Relaxed structures from a DFT study of N at the Σ9 (114)[1-10] symmetric tilt grain boundary in fcc Cu

They can include metastable forms and reference structures, such as a clean host or a free molecule. Learned potentials proposed many of the starting structures, and made any amorphous part.

A slab (Cu215N), relaxed in r2SCAN with the first 32 atoms held:
216
Lattice="10.1135 0 0 5.0567 10.727 0 0 0 35.8" pbc="T T F"
Cu 0.633 1.252 16.306
Cu 3.161 1.252 16.306
Cu 5.69 1.252 16.306
Cu 8.218 1.252 16.306
Cu 4.426 5.955 16.878
Cu 6.954 5.955 16.878
Cu 9.482 5.955 16.878
Cu 12.01 5.955 16.878
Cu 6.954 10.02 17.302
Cu 9.482 10.02 17.302
Cu 12.01 10.02 17.302
Cu 14.539 10.02 17.302
Cu 1.897 2.639 17.849
Cu 4.426 2.639 17.849
Cu 6.954 2.639 17.849
Cu 9.482 2.639 17.849
Cu 5.69 8.003 17.95
Cu 8.218 8.003 17.95
Cu 10.746 8.003 17.95
Cu 13.274 8.003 17.95
Cu 3.161 4.656 18.496
Cu 5.69 4.656 18.496
Cu 8.218 4.656 18.496
Cu 10.746 4.656 18.496
Cu 0.633 0.592 18.92
Cu 3.161 0.592 18.92
Cu 5.69 0.592 18.92
Cu 8.218 0.592 18.92
Cu 4.426 6.616 19.492
Cu 6.954 6.616 19.492
Cu 9.482 6.616 19.492
Cu 12.01 6.616 19.492
Cu 5.68 8.279 6.503
Cu 8.208 8.28 6.504
Cu 10.736 8.279 6.503
Cu 13.265 8.279 6.503
Cu 4.416 6.106 6.952
Cu 6.944 6.106 6.952
Cu 9.472 6.106 6.952
Cu 12.001 6.106 6.952
Cu 6.944 10.295 7.477
Cu 9.472 10.295 7.478
Cu 12 10.295 7.478
Cu 14.529 10.295 7.478
Cu 3.15 4.062 7.906
Cu 5.679 4.062 7.906
Cu 8.207 4.062 7.906
Cu 10.736 4.062 7.906
Cu 4.415 8.01 8.543
Cu 6.943 8.01 8.543
Cu 9.472 8.01 8.543
Cu 12 8.01 8.543
Cu 3.15 1.516 8.58
Cu 5.679 1.516 8.581
Cu 8.207 1.516 8.581
Cu 10.735 1.516 8.581
Cu 4.413 5.664 9.339
Cu 6.942 5.664 9.339
Cu 9.47 5.664 9.339
Cu 11.999 5.664 9.339
Cu 5.681 9.898 9.591
Cu 8.209 9.898 9.591
Cu 10.738 9.898 9.591
Cu 13.266 9.897 9.591
Cu 1.887 3.264 9.947
Cu 4.415 3.264 9.947
Cu 6.944 3.264 9.947
Cu 9.472 3.264 9.947
Cu 5.68 7.438 10.587
Cu 8.209 7.438 10.587
Cu 10.737 7.437 10.587
Cu 13.265 7.437 10.587
Cu 1.891 0.965 10.775
Cu 4.419 0.965 10.775
Cu 6.948 0.964 10.775
Cu 9.476 0.964 10.776
Cu 3.153 5.005 11.401
Cu 5.681 5.005 11.399
Cu 8.209 5.005 11.401
Cu 10.738 5.005 11.4
Cu 4.421 9.294 11.662
Cu 6.949 9.294 11.662
Cu 9.477 9.294 11.662
Cu 12.006 9.293 11.662
Cu 3.158 2.7 12.145
Cu 5.686 2.7 12.145
Cu 8.215 2.7 12.144
Cu 10.743 2.7 12.144
Cu 4.421 6.779 12.632
Cu 6.949 6.78 12.632
Cu 9.478 6.78 12.632
Cu 12.006 6.78 12.632
Cu 0.632 0.368 12.876
Cu 3.16 0.369 12.876
Cu 5.689 0.368 12.875
Cu 8.217 0.368 12.876
Cu 4.424 4.416 13.568
Cu 6.951 4.416 13.568
Cu 9.48 4.417 13.568
Cu 12.008 4.417 13.568
Cu 5.688 8.623 13.689
Cu 8.216 8.623 13.688
Cu 10.745 8.623 13.689
Cu 13.274 8.623 13.689
Cu 1.898 2.12 14.315
Cu 4.427 2.12 14.315
Cu 6.955 2.119 14.314
Cu 9.484 2.12 14.315
Cu 3.16 6.212 14.731
Cu 5.689 6.211 14.731
Cu 8.217 6.211 14.732
Cu 10.745 6.211 14.732
Cu 6.955 10.402 14.882
Cu 9.483 10.402 14.882
Cu 12.011 10.402 14.882
Cu 14.54 10.402 14.882
Cu 4.423 8.119 15.767
Cu 6.951 8.119 15.766
Cu 9.479 8.119 15.766
Cu 12.008 8.119 15.767
Cu 3.159 3.864 15.87
Cu 5.687 3.864 15.872
Cu 8.215 3.863 15.87
Cu 10.745 3.864 15.871
Cu 4.426 9.232 19.932
Cu 6.955 9.232 19.93
Cu 9.483 9.233 19.931
Cu 12.011 9.233 19.934
Cu 3.162 2.752 20.025
Cu 5.69 2.751 20.027
Cu 8.222 2.751 20.026
Cu 10.749 2.753 20.026
Cu 3.159 5.034 20.907
Cu 5.69 5.032 20.906
Cu 8.223 5.033 20.909
Cu 10.749 5.035 20.907
Cu 1.897 0.854 21.085
Cu 4.425 0.853 21.082
Cu 6.954 0.855 21.081
Cu 9.485 0.855 21.085
Cu 5.689 7.485 21.478
Cu 8.22 7.486 21.48
Cu 10.746 7.485 21.479
Cu 13.275 7.487 21.48
Cu 4.423 3.248 22.098
Cu 6.955 3.248 22.097
Cu 9.485 3.249 22.102
Cu 1.896 3.251 22.104
Cu 5.689 9.789 22.246
Cu 8.215 9.79 22.245
Cu 10.745 9.791 22.247
Cu 13.274 9.793 22.243
Cu 4.424 5.712 22.905
Cu 6.954 5.71 22.902
Cu 9.486 5.711 22.91
Cu 12.007 5.716 22.911
Cu 3.157 1.428 23.206
Cu 5.687 1.426 23.202
Cu 8.217 1.428 23.203
Cu 10.744 1.428 23.21
Cu 4.419 8.064 23.634
Cu 6.949 8.059 23.627
Cu 9.48 8.059 23.632
Cu 12.01 8.065 23.633
Cu 3.158 3.898 24.133
Cu 5.686 3.89 24.127
Cu 8.215 3.893 24.129
Cu 10.743 3.896 24.14
Cu 6.944 10.384 24.437
Cu 9.472 10.386 24.427
Cu 12.01 10.39 24.433
Cu 14.534 10.388 24.435
Cu 3.154 6.298 24.984
Cu 5.684 6.286 24.977
Cu 8.216 6.289 24.977
Cu 10.744 6.303 24.999
Cu 1.892 2.065 25.294
Cu 4.421 2.064 25.289
Cu 6.951 2.06 25.293
Cu 9.472 2.063 25.297
Cu 5.681 8.61 25.775
Cu 8.196 8.614 25.781
Cu 10.734 8.634 25.766
Cu 13.273 8.633 25.793
Cu 4.422 4.487 26.2
Cu 6.947 4.484 26.194
Cu 9.473 4.501 26.203
Cu 12.009 4.502 26.208
Cu 0.623 0.274 26.544
Cu 3.16 0.27 26.548
Cu 5.699 0.285 26.557
Cu 8.189 0.29 26.575
Cu 4.421 6.859 27.115
Cu 6.947 6.853 27.11
Cu 9.463 6.893 27.133
Cu 12.011 6.911 27.136
Cu 3.157 2.65 27.385
Cu 5.705 2.628 27.373
Cu 8.199 2.635 27.387
Cu 10.741 2.673 27.371
Cu 9.479 9.266 27.804
Cu 11.974 9.285 27.804
Cu 4.36 9.207 27.884
Cu 6.981 9.193 27.886
Cu 5.683 5.037 28.275
Cu 3.155 5.083 28.277
Cu 8.207 5.065 28.274
Cu 10.745 5.107 28.275
Cu 4.443 0.891 28.579
Cu 1.951 0.904 28.7
Cu 9.455 0.955 28.662
N 5.666 10.286 28.708
Cu 6.953 3.221 29.349
Cu 4.415 3.243 29.358
Cu 1.887 3.291 29.365
Cu 9.477 3.301 29.359

A slab (Cu215), relaxed in r2SCAN with the first 32 atoms held:
215
Lattice="10.1135 0 0 5.0567 10.727 0 0 0 35.8" pbc="T T F"
Cu 0.633 1.252 16.306
Cu 3.161 1.252 16.306
Cu 5.69 1.252 16.306
Cu 8.218 1.252 16.306
Cu 4.426 5.955 16.878
Cu 6.954 5.955 16.878
Cu 9.482 5.955 16.878
Cu 12.011 5.955 16.878
Cu 6.954 10.02 17.302
Cu 9.482 10.02 17.302
Cu 12.011 10.02 17.302
Cu 14.539 10.02 17.302
Cu 1.897 2.639 17.849
Cu 4.426 2.639 17.849
Cu 6.954 2.639 17.849
Cu 9.482 2.639 17.849
Cu 5.69 8.003 17.95
Cu 8.218 8.003 17.95
Cu 10.746 8.003 17.95
Cu 13.275 8.003 17.95
Cu 3.161 4.656 18.496
Cu 5.69 4.656 18.496
Cu 8.218 4.656 18.496
Cu 10.746 4.656 18.496
Cu 0.633 0.592 18.92
Cu 3.161 0.592 18.92
Cu 5.69 0.592 18.92
Cu 8.218 0.592 18.92
Cu 4.426 6.616 19.492
Cu 6.954 6.616 19.492
Cu 9.482 6.616 19.492
Cu 12.011 6.616 19.492
Cu 5.682 8.278 6.5
Cu 8.211 8.278 6.5
Cu 10.739 8.278 6.5
Cu 13.267 8.279 6.5
Cu 4.418 6.105 6.949
Cu 6.946 6.105 6.949
Cu 9.475 6.105 6.949
Cu 12.004 6.106 6.95
Cu 6.946 10.294 7.475
Cu 9.475 10.294 7.474
Cu 12.003 10.294 7.474
Cu 14.531 10.294 7.475
Cu 3.153 4.061 7.904
Cu 5.681 4.061 7.904
Cu 8.21 4.061 7.903
Cu 10.739 4.061 7.904
Cu 4.418 8.009 8.54
Cu 6.946 8.009 8.539
Cu 9.475 8.009 8.54
Cu 12.003 8.01 8.54
Cu 3.153 1.515 8.579
Cu 5.682 1.515 8.579
Cu 8.21 1.515 8.579
Cu 10.738 1.514 8.58
Cu 4.417 5.664 9.337
Cu 6.945 5.664 9.336
Cu 9.473 5.664 9.336
Cu 12.002 5.664 9.337
Cu 5.684 9.896 9.588
Cu 8.212 9.897 9.589
Cu 10.74 9.897 9.588
Cu 13.268 9.898 9.589
Cu 1.89 3.264 9.945
Cu 4.418 3.264 9.945
Cu 6.946 3.264 9.945
Cu 9.475 3.264 9.945
Cu 5.683 7.437 10.584
Cu 8.211 7.437 10.584
Cu 10.739 7.437 10.585
Cu 13.268 7.437 10.585
Cu 1.894 0.963 10.774
Cu 4.422 0.964 10.774
Cu 6.95 0.964 10.774
Cu 9.479 0.964 10.774
Cu 3.156 5.005 11.399
Cu 5.684 5.005 11.398
Cu 8.212 5.005 11.398
Cu 10.74 5.005 11.398
Cu 4.423 9.294 11.66
Cu 6.951 9.294 11.66
Cu 9.48 9.294 11.66
Cu 12.008 9.294 11.66
Cu 3.16 2.7 12.143
Cu 5.689 2.7 12.143
Cu 8.218 2.7 12.143
Cu 10.746 2.7 12.143
Cu 4.424 6.779 12.631
Cu 6.952 6.779 12.631
Cu 9.48 6.779 12.631
Cu 12.009 6.779 12.631
Cu 0.634 0.368 12.876
Cu 3.162 0.368 12.876
Cu 5.691 0.368 12.876
Cu 8.219 0.368 12.875
Cu 4.426 4.416 13.567
Cu 6.954 4.417 13.567
Cu 9.483 4.416 13.567
Cu 12.011 4.416 13.567
Cu 5.691 8.623 13.688
Cu 8.219 8.623 13.688
Cu 10.747 8.623 13.688
Cu 13.276 8.623 13.687
Cu 1.899 2.12 14.314
Cu 4.428 2.12 14.314
Cu 6.957 2.12 14.313
Cu 9.484 2.12 14.314
Cu 3.162 6.211 14.731
Cu 5.691 6.211 14.731
Cu 8.219 6.211 14.731
Cu 10.747 6.211 14.731
Cu 6.956 10.402 14.882
Cu 9.485 10.403 14.882
Cu 12.013 10.402 14.882
Cu 14.541 10.402 14.882
Cu 4.426 8.119 15.765
Cu 6.955 8.119 15.766
Cu 9.483 8.119 15.766
Cu 12.012 8.119 15.765
Cu 3.161 3.863 15.871
Cu 5.689 3.864 15.871
Cu 8.217 3.864 15.871
Cu 10.746 3.864 15.871
Cu 4.425 9.228 19.929
Cu 6.953 9.227 19.93
Cu 9.482 9.227 19.929
Cu 12.01 9.228 19.929
Cu 3.162 2.754 20.03
Cu 5.69 2.753 20.033
Cu 8.218 2.754 20.031
Cu 10.747 2.754 20.03
Cu 3.163 5.037 20.914
Cu 5.691 5.037 20.916
Cu 8.219 5.037 20.914
Cu 10.748 5.038 20.914
Cu 1.897 0.848 21.069
Cu 4.425 0.847 21.071
Cu 6.956 0.847 21.071
Cu 9.483 0.848 21.069
Cu 5.691 7.484 21.486
Cu 8.219 7.483 21.485
Cu 10.748 7.482 21.482
Cu 13.277 7.482 21.485
Cu 1.897 3.257 22.105
Cu 4.424 3.255 22.109
Cu 6.955 3.255 22.11
Cu 9.482 3.257 22.106
Cu 5.689 9.784 22.238
Cu 8.215 9.781 22.235
Cu 10.746 9.779 22.234
Cu 13.277 9.78 22.235
Cu 4.424 5.727 22.921
Cu 6.955 5.727 22.921
Cu 9.482 5.724 22.921
Cu 12.009 5.724 22.92
Cu 3.152 1.415 23.176
Cu 5.687 1.415 23.172
Cu 8.221 1.416 23.177
Cu 10.743 1.419 23.173
Cu 9.482 8.058 23.648
Cu 12.006 8.058 23.648
Cu 4.425 8.064 23.654
Cu 6.951 8.064 23.654
Cu 3.152 3.918 24.138
Cu 5.685 3.922 24.135
Cu 8.219 3.917 24.138
Cu 10.742 3.919 24.136
Cu 6.935 10.373 24.418
Cu 9.471 10.368 24.399
Cu 12.008 10.367 24.4
Cu 14.543 10.374 24.418
Cu 3.154 6.316 25.017
Cu 5.684 6.322 25.016
Cu 8.215 6.316 25.017
Cu 10.741 6.318 25.021
Cu 1.874 2.062 25.24
Cu 4.412 2.068 25.22
Cu 6.952 2.068 25.22
Cu 9.49 2.062 25.24
Cu 5.68 8.632 25.846
Cu 8.222 8.619 25.828
Cu 10.737 8.627 25.844
Cu 13.253 8.618 25.827
Cu 4.415 4.523 26.202
Cu 6.949 4.523 26.202
Cu 9.481 4.519 26.211
Cu 11.996 4.519 26.211
Cu 3.137 0.29 26.465
Cu 5.681 0.3 26.455
Cu 8.226 0.29 26.466
Cu 0.625 0.298 26.578
Cu 4.419 6.867 27.2
Cu 6.941 6.869 27.2
Cu 9.474 6.88 27.207
Cu 11.999 6.88 27.207
Cu 3.138 2.645 27.267
Cu 5.68 2.646 27.255
Cu 8.223 2.645 27.267
Cu 10.737 2.608 27.326
Cu 6.978 9.351 27.847
Cu 14.498 9.35 27.847
Cu 9.478 9.426 27.887
Cu 11.997 9.425 27.888
Cu 5.681 4.933 28.313
Cu 3.164 4.958 28.309
Cu 8.197 4.958 28.309
Cu 10.737 4.952 28.315
Cu 3.18 0.763 28.809
Cu 8.176 0.763 28.81
Cu 5.678 0.744 28.855
Cu 4.419 2.93 29.294
Cu 6.942 2.929 29.294
Cu 1.913 3.03 29.303
Cu 9.448 3.03 29.303

A slab (Cu215), relaxed in r2SCAN with the first 32 atoms held:
215
Lattice="10.1135 0 0 5.0567 10.727 0 0 0 35.8" pbc="T T F"
Cu 0.633 1.252 16.306
Cu 3.161 1.252 16.306
Cu 5.69 1.252 16.306
Cu 8.218 1.252 16.306
Cu 4.426 5.955 16.878
Cu 6.954 5.955 16.878
Cu 9.482 5.955 16.878
Cu 12.01 5.955 16.878
Cu 6.954 10.02 17.302
Cu 9.482 10.02 17.302
Cu 12.01 10.02 17.302
Cu 14.539 10.02 17.302
Cu 1.897 2.639 17.849
Cu 4.426 2.639 17.849
Cu 6.954 2.639 17.849
Cu 9.482 2.639 17.849
Cu 5.69 8.003 17.95
Cu 8.218 8.003 17.95
Cu 10.746 8.003 17.95
Cu 13.274 8.003 17.95
Cu 3.161 4.656 18.496
Cu 5.69 4.656 18.496
Cu 8.218 4.656 18.496
Cu 10.746 4.656 18.496
Cu 0.633 0.592 18.92
Cu 3.161 0.592 18.92
Cu 5.69 0.592 18.92
Cu 8.218 0.592 18.92
Cu 4.426 6.616 19.492
Cu 6.954 6.616 19.492
Cu 9.482 6.616 19.492
Cu 12.01 6.616 19.492
Cu 5.681 8.279 6.5
Cu 8.209 8.279 6.5
Cu 10.737 8.279 6.5
Cu 13.265 8.279 6.5
Cu 4.416 6.106 6.949
Cu 6.945 6.106 6.95
Cu 9.473 6.106 6.95
Cu 12.001 6.106 6.95
Cu 6.944 10.295 7.475
Cu 9.473 10.295 7.475
Cu 12.001 10.295 7.475
Cu 14.529 10.295 7.475
Cu 3.151 4.061 7.904
Cu 5.68 4.061 7.904
Cu 8.208 4.061 7.904
Cu 10.736 4.061 7.904
Cu 4.416 8.01 8.541
Cu 6.944 8.01 8.541
Cu 9.473 8.01 8.54
Cu 12.001 8.01 8.54
Cu 3.151 1.516 8.579
Cu 5.679 1.516 8.579
Cu 8.208 1.515 8.579
Cu 10.736 1.516 8.579
Cu 4.415 5.664 9.337
Cu 6.943 5.664 9.337
Cu 9.471 5.664 9.337
Cu 12 5.664 9.337
Cu 5.682 9.898 9.588
Cu 8.21 9.898 9.589
Cu 10.739 9.898 9.589
Cu 13.267 9.898 9.588
Cu 1.887 3.264 9.945
Cu 4.416 3.264 9.945
Cu 6.944 3.264 9.945
Cu 9.472 3.264 9.945
Cu 5.681 7.437 10.585
Cu 8.209 7.437 10.585
Cu 10.738 7.437 10.585
Cu 13.266 7.438 10.585
Cu 1.892 0.965 10.774
Cu 4.42 0.964 10.774
Cu 6.948 0.964 10.775
Cu 9.477 0.964 10.774
Cu 3.153 5.005 11.399
Cu 5.682 5.005 11.398
Cu 8.21 5.005 11.398
Cu 10.738 5.005 11.399
Cu 4.421 9.294 11.66
Cu 6.95 9.294 11.66
Cu 9.478 9.294 11.66
Cu 12.006 9.294 11.66
Cu 3.159 2.7 12.143
Cu 5.687 2.7 12.143
Cu 8.216 2.7 12.143
Cu 10.744 2.7 12.143
Cu 4.421 6.779 12.631
Cu 6.95 6.779 12.631
Cu 9.479 6.779 12.631
Cu 12.007 6.779 12.63
Cu 0.632 0.368 12.875
Cu 3.16 0.368 12.875
Cu 5.689 0.368 12.875
Cu 8.217 0.368 12.875
Cu 4.424 4.416 13.567
Cu 6.953 4.416 13.566
Cu 9.481 4.416 13.567
Cu 12.009 4.416 13.567
Cu 5.689 8.623 13.687
Cu 8.217 8.623 13.688
Cu 10.745 8.623 13.688
Cu 13.274 8.623 13.687
Cu 1.899 2.12 14.313
Cu 4.427 2.12 14.314
Cu 6.955 2.12 14.314
Cu 9.484 2.12 14.314
Cu 3.16 6.211 14.731
Cu 5.689 6.211 14.731
Cu 8.218 6.211 14.731
Cu 10.746 6.211 14.731
Cu 6.954 10.402 14.882
Cu 9.483 10.402 14.882
Cu 12.011 10.402 14.882
Cu 14.54 10.402 14.882
Cu 4.425 8.119 15.766
Cu 6.953 8.119 15.766
Cu 9.481 8.119 15.766
Cu 12.01 8.119 15.765
Cu 3.16 3.863 15.871
Cu 5.689 3.863 15.871
Cu 8.217 3.863 15.871
Cu 10.746 3.863 15.871
Cu 4.425 9.233 19.933
Cu 6.953 9.232 19.933
Cu 9.481 9.233 19.933
Cu 12.009 9.233 19.934
Cu 3.161 2.751 20.027
Cu 5.689 2.751 20.027
Cu 8.219 2.751 20.027
Cu 10.747 2.752 20.027
Cu 3.162 5.034 20.908
Cu 5.69 5.034 20.908
Cu 8.22 5.034 20.907
Cu 10.747 5.034 20.908
Cu 1.898 0.853 21.084
Cu 4.426 0.853 21.083
Cu 6.955 0.854 21.082
Cu 9.484 0.853 21.083
Cu 5.689 7.485 21.478
Cu 8.221 7.484 21.478
Cu 10.748 7.487 21.48
Cu 13.276 7.487 21.479
Cu 4.425 3.25 22.101
Cu 9.483 3.25 22.101
Cu 1.897 3.251 22.103
Cu 6.954 3.25 22.098
Cu 5.691 9.789 22.248
Cu 8.218 9.789 22.248
Cu 10.746 9.791 22.247
Cu 13.275 9.791 22.247
Cu 4.424 5.71 22.911
Cu 6.953 5.709 22.907
Cu 9.482 5.711 22.91
Cu 12.01 5.715 22.91
Cu 3.159 1.427 23.207
Cu 5.689 1.428 23.204
Cu 8.215 1.428 23.204
Cu 10.743 1.427 23.206
Cu 4.421 8.057 23.632
Cu 6.952 8.053 23.623
Cu 9.483 8.058 23.633
Cu 12.009 8.064 23.633
Cu 3.157 3.895 24.137
Cu 5.686 3.891 24.133
Cu 8.213 3.891 24.133
Cu 10.741 3.895 24.137
Cu 6.948 10.382 24.432
Cu 9.478 10.385 24.429
Cu 12.004 10.388 24.436
Cu 14.531 10.384 24.428
Cu 3.154 6.298 24.992
Cu 5.685 6.286 24.988
Cu 8.212 6.286 24.988
Cu 10.743 6.298 24.993
Cu 1.889 2.061 25.292
Cu 4.423 2.06 25.292
Cu 6.946 2.057 25.298
Cu 9.469 2.06 25.293
Cu 5.686 8.611 25.767
Cu 8.207 8.612 25.767
Cu 10.737 8.629 25.782
Cu 13.269 8.629 25.782
Cu 4.42 4.492 26.204
Cu 6.947 4.481 26.204
Cu 9.473 4.492 26.204
Cu 12.003 4.499 26.207
Cu 0.621 0.265 26.543
Cu 3.157 0.266 26.543
Cu 5.698 0.282 26.573
Cu 8.193 0.281 26.573
Cu 4.424 6.877 27.133
Cu 6.945 6.872 27.129
Cu 9.467 6.877 27.133
Cu 12.002 6.897 27.137
Cu 5.698 2.626 27.386
Cu 8.193 2.625 27.386
Cu 3.156 2.66 27.37
Cu 10.735 2.659 27.37
Cu 4.422 9.262 27.812
Cu 6.946 9.255 27.82
Cu 9.47 9.263 27.813
Cu 12.003 9.285 27.813
Cu 3.149 5.079 28.281
Cu 5.681 5.054 28.279
Cu 8.211 5.054 28.279
Cu 10.742 5.079 28.281
Cu 1.889 0.885 28.598
Cu 4.394 0.892 28.582
Cu 9.498 0.89 28.582
Cu 6.946 3.247 29.357
Cu 1.889 3.253 29.365
Cu 4.415 3.252 29.36
Cu 9.477 3.251 29.359

A slab (Cu216), relaxed in r2SCAN with the first 32 atoms held:
216
Lattice="10.1135 0 0 5.0567 10.727 0 0 0 35.8" pbc="T T F"
Cu 0.633 1.252 16.306
Cu 3.161 1.252 16.306
Cu 5.69 1.252 16.306
Cu 8.218 1.252 16.306
Cu 4.426 5.955 16.878
Cu 6.954 5.955 16.878
Cu 9.482 5.955 16.878
Cu 12.01 5.955 16.878
Cu 6.954 10.02 17.302
Cu 9.482 10.02 17.302
Cu 12.01 10.02 17.302
Cu 14.539 10.02 17.302
Cu 1.897 2.639 17.849
Cu 4.426 2.639 17.849
Cu 6.954 2.639 17.849
Cu 9.482 2.639 17.849
Cu 5.69 8.003 17.95
Cu 8.218 8.003 17.95
Cu 10.746 8.003 17.95
Cu 13.274 8.003 17.95
Cu 3.161 4.656 18.496
Cu 5.69 4.656 18.496
Cu 8.218 4.656 18.496
Cu 10.746 4.656 18.496
Cu 0.633 0.592 18.92
Cu 3.161 0.592 18.92
Cu 5.69 0.592 18.92
Cu 8.218 0.592 18.92
Cu 4.426 6.616 19.492
Cu 6.954 6.616 19.492
Cu 9.482 6.616 19.492
Cu 12.01 6.616 19.492
Cu 5.681 8.278 6.501
Cu 8.209 8.278 6.5
Cu 10.737 8.277 6.5
Cu 13.266 8.277 6.501
Cu 4.417 6.105 6.95
Cu 6.945 6.106 6.95
Cu 9.474 6.105 6.95
Cu 12.002 6.105 6.95
Cu 6.945 10.294 7.475
Cu 9.473 10.294 7.475
Cu 12.001 10.294 7.476
Cu 14.53 10.294 7.476
Cu 3.152 4.061 7.904
Cu 5.68 4.061 7.904
Cu 8.208 4.061 7.904
Cu 10.737 4.061 7.904
Cu 4.417 8.009 8.541
Cu 6.945 8.01 8.541
Cu 9.473 8.009 8.541
Cu 12.001 8.009 8.541
Cu 3.151 1.515 8.58
Cu 5.68 1.515 8.58
Cu 8.208 1.515 8.58
Cu 10.737 1.515 8.579
Cu 4.415 5.664 9.337
Cu 6.944 5.664 9.337
Cu 9.472 5.664 9.337
Cu 12 5.664 9.337
Cu 5.682 9.897 9.589
Cu 8.21 9.898 9.589
Cu 10.738 9.897 9.589
Cu 13.267 9.897 9.589
Cu 1.888 3.264 9.946
Cu 4.416 3.264 9.945
Cu 6.944 3.264 9.946
Cu 9.473 3.264 9.945
Cu 5.681 7.437 10.586
Cu 8.21 7.437 10.585
Cu 10.738 7.437 10.585
Cu 13.266 7.437 10.585
Cu 1.892 0.964 10.775
Cu 4.42 0.964 10.775
Cu 6.949 0.964 10.775
Cu 9.477 0.964 10.775
Cu 3.154 5.005 11.399
Cu 5.682 5.005 11.398
Cu 8.211 5.005 11.399
Cu 10.739 5.005 11.399
Cu 4.421 9.294 11.66
Cu 6.95 9.294 11.661
Cu 9.479 9.294 11.661
Cu 12.006 9.293 11.661
Cu 3.159 2.7 12.143
Cu 5.687 2.7 12.144
Cu 8.216 2.7 12.143
Cu 10.744 2.7 12.143
Cu 4.422 6.779 12.631
Cu 6.951 6.779 12.631
Cu 9.479 6.779 12.631
Cu 12.007 6.779 12.631
Cu 0.633 0.368 12.876
Cu 3.16 0.368 12.876
Cu 5.689 0.368 12.876
Cu 8.218 0.368 12.876
Cu 4.424 4.416 13.567
Cu 6.953 4.416 13.566
Cu 9.481 4.416 13.568
Cu 12.01 4.416 13.567
Cu 5.689 8.622 13.688
Cu 8.218 8.623 13.688
Cu 10.746 8.622 13.689
Cu 13.274 8.623 13.688
Cu 1.898 2.119 14.313
Cu 4.427 2.12 14.315
Cu 6.955 2.12 14.315
Cu 9.484 2.119 14.314
Cu 3.161 6.211 14.731
Cu 5.689 6.211 14.731
Cu 8.218 6.211 14.731
Cu 10.746 6.211 14.731
Cu 6.955 10.402 14.883
Cu 9.483 10.402 14.882
Cu 12.012 10.402 14.882
Cu 14.54 10.402 14.883
Cu 4.425 8.118 15.767
Cu 6.953 8.118 15.766
Cu 9.481 8.119 15.766
Cu 12.01 8.118 15.766
Cu 3.16 3.864 15.871
Cu 5.689 3.864 15.869
Cu 8.217 3.863 15.872
Cu 10.746 3.863 15.871
Cu 4.425 9.233 19.936
Cu 6.953 9.233 19.936
Cu 9.481 9.233 19.93
Cu 12.009 9.233 19.933
Cu 3.162 2.752 20.026
Cu 5.689 2.751 20.027
Cu 8.219 2.752 20.026
Cu 10.747 2.752 20.027
Cu 3.163 5.035 20.907
Cu 5.691 5.034 20.908
Cu 8.22 5.035 20.907
Cu 10.748 5.035 20.908
Cu 1.898 0.855 21.083
Cu 4.424 0.854 21.084
Cu 6.956 0.855 21.083
Cu 9.484 0.856 21.082
Cu 5.689 7.485 21.476
Cu 8.223 7.483 21.477
Cu 10.748 7.485 21.483
Cu 13.274 7.485 21.478
Cu 4.423 3.25 22.102
Cu 1.897 3.252 22.101
Cu 6.955 3.25 22.099
Cu 9.484 3.251 22.1
Cu 8.219 9.789 22.245
Cu 10.746 9.79 22.242
Cu 13.275 9.791 22.244
Cu 5.691 9.792 22.25
Cu 4.423 5.71 22.911
Cu 6.954 5.709 22.907
Cu 9.483 5.71 22.912
Cu 12.01 5.713 22.911
Cu 3.158 1.428 23.209
Cu 5.688 1.428 23.201
Cu 8.217 1.428 23.207
Cu 10.744 1.428 23.21
Cu 4.421 8.058 23.627
Cu 6.952 8.054 23.619
Cu 9.481 8.06 23.634
Cu 12.011 8.065 23.634
Cu 3.157 3.896 24.138
Cu 5.686 3.894 24.13
Cu 8.214 3.892 24.135
Cu 10.742 3.893 24.141
Cu 6.951 10.38 24.432
Cu 9.48 10.386 24.424
Cu 12.003 10.389 24.43
Cu 14.529 10.382 24.429
Cu 3.155 6.302 24.991
Cu 5.684 6.287 24.988
Cu 8.211 6.291 24.986
Cu 10.743 6.302 24.994
Cu 1.892 2.064 25.298
Cu 4.425 2.063 25.289
Cu 6.944 2.06 25.294
Cu 9.467 2.063 25.298
Cu 5.686 8.616 25.764
Cu 8.202 8.617 25.772
Cu 10.737 8.632 25.779
Cu 13.274 8.633 25.786
Cu 4.419 4.49 26.204
Cu 6.947 4.481 26.203
Cu 9.472 4.499 26.203
Cu 12.005 4.506 26.207
Cu 0.621 0.272 26.531
Cu 3.156 0.269 26.541
Cu 5.699 0.285 26.566
Cu 8.194 0.285 26.565
Cu 4.425 6.872 27.131
Cu 6.944 6.867 27.127
Cu 9.465 6.881 27.133
Cu 12.003 6.903 27.139
Cu 5.699 2.628 27.382
Cu 8.197 2.624 27.384
Cu 3.152 2.654 27.373
Cu 10.735 2.662 27.369
Cu 4.397 9.24 27.834
Cu 6.969 9.23 27.842
Cu 9.478 9.264 27.812
Cu 11.996 9.293 27.815
Cu 5.681 5.049 28.28
Cu 3.15 5.081 28.282
Cu 8.21 5.055 28.279
Cu 10.742 5.086 28.281
Cu 1.913 0.896 28.637
Cu 4.412 0.89 28.58
Cu 9.472 0.904 28.61
Cu 4.413 3.248 29.358
Cu 6.947 3.237 29.353
Cu 1.887 3.267 29.367
Cu 9.477 3.262 29.36
Cu 5.678 9.935 29.721
